Relaxed surfaces of Ca4RuO6 (R-3c)

Miller indices refer to the conventional cell with roughly a = 9.4 Å, c = 11.2 Å. A slab's termination, or an adsorbate's site, needn't be the most stable one. Unless it was free, the lattice is the bulk crystal's, which may come from another functional.

A (11-20) slab (16 Ca, 24 O and 4 Ru atoms), relaxed in r2SCAN:
44
Lattice="6.5396 0 0 -0.3189 9.1294 0 0 0 23.061" pbc="T T F"
O 0.237 5.658 7.652
O 2.553 8.038 7.652
Ca 0.88 0.674 7.786
Ca 2.23 3.891 7.786
O 2.818 1.751 8.199
O 0.292 2.814 8.198
Ca 4.665 6.847 8.194
O 4.291 4.58 8.596
O 5.04 9.114 8.596
Ca 4.825 2.282 8.974
Ru 6.297 4.573 9.149
Ru 3.034 9.122 9.149
Ca 1.396 6.847 9.227
O 1.671 4.633 9.868
O 1.12 9.061 9.868
O 5.917 6.253 10.231
O 3.414 7.441 10.23
Ca 1.555 2.282 10.588
O 3.803 1.09 10.76
O 5.847 3.474 10.759
Ca 3.789 5.173 10.932
Ca 5.542 8.521 10.932
Ca 0.519 5.173 12.129
Ca 2.273 8.521 12.13
O 0.533 1.09 12.302
O 2.577 3.475 12.301
Ca 4.825 2.282 12.473
O 2.648 6.253 12.831
O 0.144 7.441 12.83
O 4.941 4.633 13.193
O 4.39 9.061 13.193
Ca 4.666 6.847 13.834
Ru 3.028 4.573 13.912
Ru -0.236 9.121 13.912
Ca 1.555 2.282 14.087
O 1.022 4.58 14.465
O 1.77 9.114 14.465
O 6.088 1.751 14.863
O 3.562 2.813 14.862
Ca 1.396 6.847 14.867
Ca 4.15 0.674 15.275
Ca 5.5 3.89 15.275
O 3.508 5.657 15.409
O 5.824 8.037 15.409

A (11-20) slab (16 Ca, 24 O and 4 Ru atoms), relaxed in HSE06+D4 with the first 22 atoms held:
44
Lattice="6.5396 0 0 -0.3189 9.1294 0 0 0 23.061" pbc="T T F"
O 0.237 5.658 6.402
O 2.554 8.038 6.402
Ca 0.88 0.674 6.536
Ca 2.23 3.891 6.536
O 2.818 1.751 6.949
O 0.292 2.814 6.948
Ca 4.665 6.847 6.944
O 4.291 4.58 7.346
O 5.04 9.114 7.346
Ca 4.825 2.282 7.724
Ru 6.297 4.573 7.899
Ru 3.034 9.122 7.899
Ca 1.396 6.847 7.977
O 1.671 4.633 8.618
O 1.12 9.061 8.618
O 5.917 6.253 8.981
O 3.414 7.441 8.98
Ca 1.555 2.282 9.338
O 3.803 1.09 9.51
O 5.847 3.474 9.509
Ca 3.789 5.173 9.682
Ca 5.542 8.521 9.682
Ca 0.518 5.174 10.862
Ca 2.274 8.52 10.862
O 0.533 1.088 11.042
O 2.577 3.477 11.041
Ca 4.825 2.282 11.201
O 2.648 6.247 11.563
O 0.143 7.447 11.563
O 4.929 4.642 11.919
O 4.403 9.052 11.919
Ru 3.026 4.573 12.632
Ca 4.666 6.847 12.553
Ru -0.234 9.121 12.633
Ca 1.555 2.282 12.812
O 1.028 4.575 13.181
O 1.764 9.118 13.181
O 6.09 1.746 13.57
O 3.56 2.818 13.569
Ca 1.396 6.847 13.572
Ca 4.146 0.683 13.975
Ca 5.504 3.882 13.974
O 3.504 5.651 14.108
O 5.828 8.042 14.108

A (11-20) slab with H added as an adsorbate (16 Ca, 1 H, 24 O and 4 Ru atoms, net moment 1 μB), relaxed in HSE06+D4 with the first 22 atoms held:
45
Lattice="6.5396 0 0 -0.3189 9.1294 0 0 0 23.061" pbc="T T F"
O 0.237 5.658 6.402
O 2.554 8.038 6.402
Ca 0.88 0.674 6.536
Ca 2.23 3.891 6.536
O 2.818 1.751 6.949
O 0.292 2.814 6.948
Ca 4.665 6.847 6.944
O 4.291 4.58 7.346
O 5.04 9.114 7.346
Ca 4.825 2.282 7.724
Ru 6.297 4.573 7.899
Ru 3.034 9.122 7.899
Ca 1.396 6.847 7.977
O 1.671 4.633 8.618
O 1.12 9.061 8.618
O 5.917 6.253 8.981
O 3.414 7.441 8.98
Ca 1.555 2.282 9.338
O 3.803 1.09 9.51
O 5.847 3.474 9.509
Ca 3.789 5.173 9.682
Ca 5.542 8.521 9.682
Ca 0.519 5.161 10.852
Ca 2.254 8.535 10.875
O 0.515 1.117 11.032
O 2.591 3.486 11.02
Ca 4.858 2.246 11.175
O 2.681 6.243 11.574
O 0.155 7.418 11.603
O 4.954 4.629 11.915
O 4.387 9.018 11.941
Ru 3.054 4.539 12.61
Ca 4.69 6.835 12.568
Ru -0.22 9.105 12.668
Ca 1.545 2.245 12.773
O 1.051 4.532 13.171
O 1.76 9.088 13.263
O 3.593 2.775 13.498
Ca 1.465 6.787 13.525
O 6.144 1.674 13.715
Ca 4.116 0.683 13.939
Ca 5.529 3.847 13.967
O 3.542 5.6 14.105
O 5.856 7.838 14.332
H 6.14 8.317 15.111

A (11-20) slab with NH3 added as an adsorbate (16 Ca, 3 H, 1 N, 24 O and 4 Ru atoms), relaxed in HSE06+D4 with the first 22 atoms held:
48
Lattice="6.5396 0 0 -0.3189 9.1294 0 0 0 23.061" pbc="T T F"
O 0.237 5.658 6.402
O 2.554 8.038 6.402
Ca 0.88 0.674 6.536
Ca 2.23 3.891 6.536
O 2.818 1.751 6.949
O 0.292 2.814 6.948
Ca 4.665 6.847 6.944
O 4.291 4.58 7.346
O 5.04 9.114 7.346
Ca 4.825 2.282 7.724
Ru 6.297 4.573 7.899
Ru 3.034 9.122 7.899
Ca 1.396 6.847 7.977
O 1.671 4.633 8.618
O 1.12 9.061 8.618
O 5.917 6.253 8.981
O 3.414 7.441 8.98
Ca 1.555 2.282 9.338
O 3.803 1.09 9.51
O 5.847 3.474 9.509
Ca 3.789 5.173 9.682
Ca 5.542 8.521 9.682
Ca 0.505 5.183 10.857
Ca 2.264 8.519 10.858
O 0.535 1.077 11.045
O 2.635 3.448 11.035
Ca 4.823 2.298 11.205
O 2.631 6.228 11.522
O 0.119 7.449 11.571
O 4.393 9.074 11.929
O 4.929 4.67 11.96
Ru 3.021 4.578 12.63
Ca 4.619 6.864 12.556
Ru -0.243 9.124 12.64
Ca 1.575 2.276 12.795
O 1.039 4.542 13.105
O 1.748 9.108 13.187
O 6.105 1.732 13.578
O 3.565 2.854 13.604
Ca 1.346 6.825 13.569
Ca 4.139 0.698 13.984
Ca 5.578 3.875 14.015
O 3.343 5.758 14.1
O 5.789 8.047 14.135
H 4.439 5.642 15.613
H 5.709 6.599 15.578
N 5.438 5.653 15.86
H 5.549 5.576 16.862
